Relaxed surfaces of La3MnAlS7 (P63)

Miller indices refer to the conventional cell with roughly a = 10.2 Å, c = 6.0 Å. A slab's termination, or an adsorbate's site, needn't be the most stable one. Unless it was free, the lattice is the bulk crystal's, which may come from another functional.

A (10-10) slab (4 Al, 12 La, 4 Mn and 28 S atoms), relaxed in r2SCAN:
48
Lattice="6.064 0 0 0 10.261 0 0 0 33.4126" pbc="T T F"
Mn 1.552 0.092 8.256
S 2.566 2.113 8.645
S 4.591 5.426 8.757
S 2.63 8.516 9.049
La 6.026 3.066 9.348
S 5.699 0.211 9.647
La 0.062 7.598 9.975
S 1.389 5.118 10.825
Al 3.611 5.133 10.76
La 3.097 0.426 11.1
S 4.396 3.178 11.643
S 4.447 6.73 12.122
S 1.404 8.65 12.441
S 1.405 1.922 12.95
La 0.07 4.645 13.406
Al 0.529 0.006 13.74
S 4.378 10.249 13.731
La 3.075 7.775 14.618
S 2.827 4.84 14.651
La 3.08 1.991 15.441
S 5.866 6.787 15.431
S 1.409 9.944 15.79
S 5.865 3.176 15.921
Mn 1.367 5.137 16.717
Mn 4.399 5.125 16.697
S 2.833 7.086 17.494
S 4.442 0.318 17.625
S 2.834 3.475 17.983
La 0.048 8.271 17.974
La 0.044 2.487 18.797
S 5.859 5.422 18.763
S 1.346 0.013 19.684
Al 3.561 10.257 19.675
La 3.102 5.616 20.008
S 4.437 8.341 20.464
S 4.436 1.612 20.973
S 1.415 3.532 21.292
S 1.364 7.083 21.771
La 0.065 9.836 22.315
S 4.42 5.143 22.59
Al 0.579 5.129 22.655
La 3.094 2.664 23.44
S 2.667 10.051 23.765
La 2.993 7.196 24.066
S 5.661 1.745 24.365
S 1.559 4.836 24.657
S 5.598 8.15 24.769
Mn 4.583 10.17 25.159

A (10-10) slab (4 Al, 12 La, 4 Mn and 28 S atoms), relaxed in r2SCAN:
48
Lattice="6.064 0 0 0 10.261 0 0 0 33.076" pbc="T T F"
S 1.169 3.16 7.949
S 1.238 7.082 8.373
Al 0.464 5.006 9.01
La 0.309 9.63 8.96
S 4.314 5.125 9.156
S 3.019 9.972 9.767
La 2.96 2.783 9.971
La 3.036 7.057 10.741
S 5.894 1.551 10.817
S 1.336 4.827 11.159
S 5.939 8.337 11.354
Mn 4.373 0.011 12.073
Mn 1.33 0.045 12.223
S 2.839 1.947 12.845
S 4.428 5.504 13.021
La 0.011 3.174 13.28
S 2.852 8.653 13.321
S 5.869 0.319 14.205
La 0.061 7.626 14.209
S 1.343 5.124 15.058
Al 3.56 5.147 15.06
La 3.074 0.524 15.428
S 4.444 3.201 15.771
S 4.457 6.744 16.378
S 1.425 8.648 16.697
S 1.412 1.929 17.304
La 0.042 4.606 17.647
S 4.375 0.006 18.017
Al 0.528 10.244 18.016
S 2.838 4.811 18.869
La 3.093 7.765 18.866
La 3.044 1.956 19.796
S 5.884 6.738 19.754
S 1.396 9.887 20.054
S 5.872 3.184 20.23
Mn 4.361 5.085 20.851
Mn 1.341 5.119 21.003
S 2.908 7.055 21.721
S 4.369 0.303 21.917
S 2.864 3.58 22.258
La 0.004 8.334 22.334
La 5.993 2.348 23.104
S 6.053 5.42 23.31
S 1.283 0.006 23.918
Al 3.497 0.124 24.066
La 3.342 5.761 24.116
S 4.271 8.31 24.702
S 4.201 1.971 25.127

A (11-21) slab (6 Al, 18 La, 6 Mn and 42 S atoms), relaxed in r2SCAN with the first 27 atoms held:
72
Lattice="11.9189 0 0 -1.3317 11.8443 0 0 0 28.1206" pbc="T T F"
Mn 2.233 2.498 11.752
S 11.68 1.683 11.995
S 0.76 8.643 12.259
S 1.566 4.861 12.467
La 7.346 5.056 12.804
La 5.364 1.002 13.243
S 4.784 6.511 13.172
Al 10.85 7.693 13.168
S 3.961 9.973 13.26
La -0.213 11.259 13.292
S 8.18 0.262 13.695
Mn 3.775 4.224 13.711
S 9.631 9.397 13.995
S 2.717 1.881 14.186
La 2.379 7.66 14.422
La 6.625 9.248 14.373
S 9.468 3.673 14.474
S 5.935 3.531 14.891
La 0.397 3.606 14.861
S -0.33 6.55 14.962
Al 9.307 1.523 15.126
S 11.426 0.826 15.441
S 7.74 6.709 15.363
Mn 5.318 5.949 15.669
S 0.889 9.884 15.653
S 2.846 5.135 15.912
S 5.177 0.25 16.176
S 6.258 3.257 7.692
S 9.451 5.452 8.232
Al 7.65 4.323 9.028
La 4.503 1.82 9.128
S 1.729 2.794 9.201
S 1.014 6.497 9.186
La 8.627 7.779 9.588
S 3.744 8.691 9.638
La 0.976 9.179 9.62
S 10.168 10.507 9.602
Mn 0.804 0.726 9.993
S 6.501 6.025 10.06
La 11.327 4.398 10.282
S 6.429 0.206 10.476
La 3.514 5.946 10.565
S 8.638 3.112 10.707
S 1.577 11.81 10.889
La 9.25 0.256 11.117
Al 4.793 9.905 11.172
S 6.993 9.34 11.344
S 4.684 3.319 11.433
S 9.764 6.42 11.699
S 4.591 8.261 16.246
La 10.472 8.523 16.907
S 7.805 9.915 16.895
La 8.556 4.563 17.098
S 8.402 1.662 17.171
Al 2.022 11.166 17.218
La 4.15 2.942 17.28
S 11.437 3.775 17.639
Mn 7.109 7.562 17.844
S 2.143 1.115 17.855
S 5.871 5.275 17.982
S 0.978 7.299 18.181
Al 1.11 5.15 18.311
La 5.612 11.05 18.343
La 11.057 0.759 18.352
S 9.185 6.738 18.656
La 3.744 7.322 18.847
S 2.967 10.138 18.964
S 10.647 10.131 19.153
S 2.836 4.494 19.437
Mn 8.38 9.649 19.639
S 6.165 8.572 19.785
S 8.976 0.012 20.12

A (20-21) slab (6 Al, 18 La, 6 Mn and 42 S atoms), relaxed in r2SCAN with the first 26 atoms held:
72
Lattice="10.261 0 0 5.1305 15.0351 0 0 0 26.0536" pbc="T T F"
S 7.077 10.432 11.065
S 10.261 4.576 11.404
S 9.925 8.285 11.587
S 5.435 13.646 11.809
S 10.597 11.816 11.898
La 12.762 13.859 11.92
S 5.131 0.38 12.001
Mn 5.131 11.238 12.613
La 8.271 13.337 12.633
La 10.771 1.993 12.725
La 4.62 5.753 12.724
Al 10.261 6.364 12.713
S 6.733 3.656 12.774
La 12.251 9.444 12.816
S 3.192 3.313 13.243
Al 5.131 2.167 13.311
S 4.826 8.751 13.359
La 7.761 8.922 13.528
S 12.199 6.644 13.826
S 13.445 11.965 14.103
S 8.619 0.601 14.223
S 8.659 6.301 14.295
Mn 5.131 13.684 14.405
S 6.772 11.653 14.529
S 1.947 0.288 14.65
S 10.261 9.468 14.988
S 5.11 14.544 7.74
S 9.695 3.345 8.002
S 10.645 6.951 8.106
S 5.379 8.553 8.188
S 10.29 10.5 8.342
La 12.618 8.856 8.555
Al 10.152 1.338 8.946
S 4.906 3.932 9.002
Mn 5.106 6.349 9.14
S 11.739 13.897 9.128
La 1.717 4.568 9.185
La 8.465 8.486 9.179
La 5.679 12.433 9.298
La 4.598 0.882 9.362
S 8.344 13.44 9.572
Al 10.309 12.284 9.703
S 1.912 1.783 9.991
La 7.761 3.948 10.096
S 3.126 6.914 10.442
S 13.747 10.738 10.482
S 8.625 1.345 10.649
S 6.812 6.687 10.814
Mn 5.188 8.864 10.751
S 10.06 13.243 15.086
S 10.524 3.408 15.212
S 5.473 1.722 15.507
S 5.062 5.333 15.558
La 7.659 3.752 15.684
La 2.965 3.159 16.211
Al 4.935 7.381 16.312
La 10.705 6.774 16.416
S 6.635 8.701 16.351
La 4.523 10.765 16.414
Al 10.309 11.332 16.38
La 12.422 14.461 16.426
Mn 10.455 1.064 16.576
S 3.074 8.347 16.847
S 4.926 13.596 16.892
La 7.822 13.714 16.905
S 12.262 11.787 17.414
S 8.495 1.808 17.72
S 8.578 5.439 17.691
S 8.687 11.349 17.873
S 2.101 1.21 18.021
Mn 10.127 3.671 17.962
S 1.873 4.951 18.003

A (11-20) slab (6 Al, 18 La, 6 Mn and 42 S atoms), relaxed in r2SCAN:
72
Lattice="6.064 0 0 0 17.7726 0 0 0 31.1612" pbc="T T F"
La 3.216 6.722 8.209
S 1.447 14.187 8.449
S 0.204 7.127 8.481
S 2.952 9.549 8.592
S 4.304 4.223 8.698
La 3.135 16.458 8.89
Mn 0.973 8.935 9.901
S 4.361 0.834 9.981
La 2.862 12.068 9.996
S 5.822 11.025 10.112
Al 3.469 2.917 10.31
S 1.275 2.902 10.433
S 4.38 14.626 10.514
Al 0.544 14.695 10.452
Mn 4.257 9.035 10.605
La 0.009 5.442 10.885
S 3.083 6.754 10.87
S 1.342 16.76 10.859
S 1.4 13.446 12.088
S 5.964 8.144 12.194
S 2.905 10.278 12.211
S 4.382 3.597 12.285
La 6.043 1.231 12.353
La 0.003 10.96 13.059
La 3.057 15.591 13.102
S 2.807 0.704 13.623
S 1.385 5.241 13.601
La 3.088 7.684 13.6
S 4.452 13.162 14.049
S 5.843 16.443 13.971
La 3.026 3.332 14.964
S 5.843 2.086 15.194
S 4.435 9.778 15.278
Al 0.507 5.95 15.546
Mn 4.371 0.01 15.593
S 4.357 5.91 15.568
Al 3.541 11.824 15.616
S 1.326 11.863 15.594
Mn 1.339 17.763 15.569
S 1.402 7.996 15.885
S 2.811 15.687 15.968
La 6.059 14.441 16.198
S 1.419 4.612 17.112
S 2.811 1.33 17.191
S 5.84 17.069 17.539
La 0.058 10.091 17.563
S 4.417 12.533 17.561
La 0.024 2.182 18.061
La 3.033 6.812 18.105
La 3.01 16.543 18.81
S 1.351 14.174 18.876
S 5.937 7.494 18.952
S 2.927 9.63 18.969
S 4.43 4.326 19.074
S 4.373 1.012 20.303
S 0.043 11.016 20.296
La 3.041 12.331 20.282
S 1.346 3.147 20.648
Mn 1.223 8.736 20.56
Al 3.574 3.077 20.71
S 4.307 14.871 20.728
Al 0.437 14.856 20.851
S 2.791 6.748 21.05
La 5.89 5.705 21.168
S 1.329 16.939 21.18
Mn 4.006 8.84 21.261
La 0.102 1.315 22.273
S 1.273 13.549 22.461
S 5.984 8.224 22.573
S 4.476 3.585 22.713
S 3.23 10.644 22.683
La 0.184 11.05 22.957

A (21-31) slab (8 Al, 24 La, 8 Mn and 56 S atoms), relaxed in r2SCAN with the first 40 atoms held:
96
Lattice="11.9189 0 0 1.7535 15.7893 0 0 0 27.1366" pbc="T T F"
S 9.723 6.931 11.399
S 8.503 3.53 11.556
La 11.706 11.992 11.709
S 6.383 0.621 11.797
S 4.655 3.783 11.906
S 6.848 12.913 11.889
S 3.961 10.739 11.996
S 13.304 14.603 11.963
S 2.85 0.587 12.237
La 9.231 0.653 12.189
Mn 2.233 3.123 12.39
S 1.566 5.589 12.497
Al 10.85 8.507 12.473
S 11.68 2.394 12.827
La 7.346 5.862 12.774
S 4.784 7.363 12.77
S 9.631 10.363 12.851
Al 7.976 14.489 12.962
La 6.625 10.312 13.254
S 10.094 13.892 13.44
La 2.379 8.786 13.696
Mn 3.775 5.281 13.859
La 5.364 2.044 14.205
S 12.808 11.246 14.337
S 3.845 13.517 14.295
S 11.589 7.845 14.495
La 1.118 0.518 14.647
S 9.468 4.936 14.735
S 8.18 1.439 14.827
S 7.74 8.098 14.844
S 2.717 3.129 14.901
S 7.046 15.054 14.935
La 12.316 4.968 15.127
S 5.935 4.903 15.175
Mn 5.318 7.438 15.328
S 4.651 9.904 15.435
Al 2.016 12.822 15.411
La 10.431 10.177 15.713
S 7.87 11.678 15.708
S 2.846 6.709 15.766
S 10.054 10.093 8.109
Mn 11.086 12.141 8.314
S 9.343 4.938 8.352
S 7.056 14.913 8.36
S 6.228 2.764 8.488
La 1.053 9.098 8.616
La 7.629 0.411 8.68
S 3.734 8.457 8.924
S 4.879 12.024 8.852
S 0.748 6.471 8.962
La 8.622 7.607 8.975
S 13.231 12.16 9.069
S 3.464 15.393 9.125
La 7.595 12.22 9.244
S 10.302 1.02 9.462
Mn 13.163 14.62 9.494
Al 7.593 4.198 9.561
La 4.032 1.338 9.839
S 1.828 3.199 9.848
S 10.094 13.627 9.786
S 6.425 6.1 9.901
Al 4.788 10.114 9.987
La 3.374 5.901 10.321
S 6.987 9.582 10.362
La 11.22 4.476 10.543
Mn 0.691 1.091 10.782
S 12.637 9.264 11.346
La 4.046 13.541 11.318
S 12.645 14.691 15.696
Al 9.24 3.06 15.961
S 11.401 2.413 16.277
La 9.52 14.54 16.269
La 5.565 13.171 16.796
La 8.632 6.48 17.046
Mn 7.046 9.576 17
S 5.205 2.177 17.256
S 12.936 9.361 17.366
S 3.853 15.633 17.361
S 2.848 12.244 17.47
La 4.307 4.958 17.631
Al 3.166 1.698 17.774
S 11.491 5.852 17.756
S 5.934 7.354 17.768
S 10.817 12.47 17.751
Al 1.257 7.276 17.889
S 8.561 3.726 17.993
S 9.178 9.102 18.002
La 3.786 9.437 18.096
Mn 8.431 11.867 18.266
S 7.691 14.164 18.329
La 13.049 14.257 18.435
S 6.086 10.992 18.717
S 2.214 3.333 18.854
La 11.224 3.048 18.958
S 2.857 6.93 19.328
S 10.689 0.609 19.892

A (10-11) slab (6 Al, 18 La, 6 Mn and 42 S atoms), relaxed in r2SCAN with the first 28 atoms held:
72
Lattice="10.261 0 0 5.1305 10.7582 0 0 0 30.6638" pbc="T T F"
S 10.261 5.645 12.829
S 13.445 8.294 12.826
S 6.772 7.858 13.124
La 10.771 2.768 13.214
Mn 5.131 9.814 13.683
Al 5.131 2.738 13.824
S 6.733 4.32 13.814
S 3.192 3.84 14.142
S 8.619 0.957 14.163
S 9.925 9.08 14.237
S 1.947 0.52 14.46
La 4.62 6.314 14.465
Al 10.261 6.893 14.659
S 5.466 1.548 15.707
S 12.199 6.788 15.801
La 12.251 9.764 15.782
S 8.659 6.307 16.129
S 4.826 8.93 16.063
Mn 10.261 0.765 16.188
S 10.566 3.303 16.232
La 7.761 9.034 16.28
La 7.631 3.466 16.408
La 3.14 2.737 16.906
S 5.131 4.907 17.003
S 8.314 0.954 17.835
S 10.261 9.063 17.838
S 1.642 0.518 18.133
La 10.771 6.186 18.223
S 10.364 2.031 7.738
S 6.43 4.654 8.372
La 5.659 10.274 8.52
S 6.82 0.873 8.71
S 3.273 0.438 8.901
Mn 5.312 6.539 8.975
Al 10.35 10.255 9.037
S 13.902 8.258 9.119
S 10.001 5.566 9.167
Al 10.303 3.366 9.468
La 4.729 2.946 9.629
S 7.12 8.039 9.686
S 1.992 3.363 10.704
S 10.619 8.837 10.656
La 12.198 6.318 10.756
S 8.713 2.832 11.068
La 7.798 5.539 11.079
S 4.744 5.537 11.234
Mn 5.116 8.099 11.245
S 0.346 0.005 11.325
La 7.679 0.073 11.393
La 8.238 9.97 11.89
S 5.141 1.407 12.037
Mn 10.208 2.553 18.638
Al 5.062 6.141 18.845
S 6.704 7.687 18.823
S 13.43 7.401 18.909
S 8.509 4.354 19.115
S 4.929 1.619 19.301
S 1.948 3.914 19.37
La 4.665 9.78 19.524
Al 10.365 10.131 19.837
La 2.562 1.479 20.75
La 7.242 2.381 20.783
S 5.116 5.096 20.849
S 12.296 10.082 21.001
S 10.053 1.693 21.071
Mn 9.925 4.251 21.201
S 10.479 6.571 21.183
S 8.631 9.704 21.223
La 7.446 6.864 21.416
La 13.251 7.016 21.614
S 5.198 8.54 22.086
S 8.065 4.276 22.67
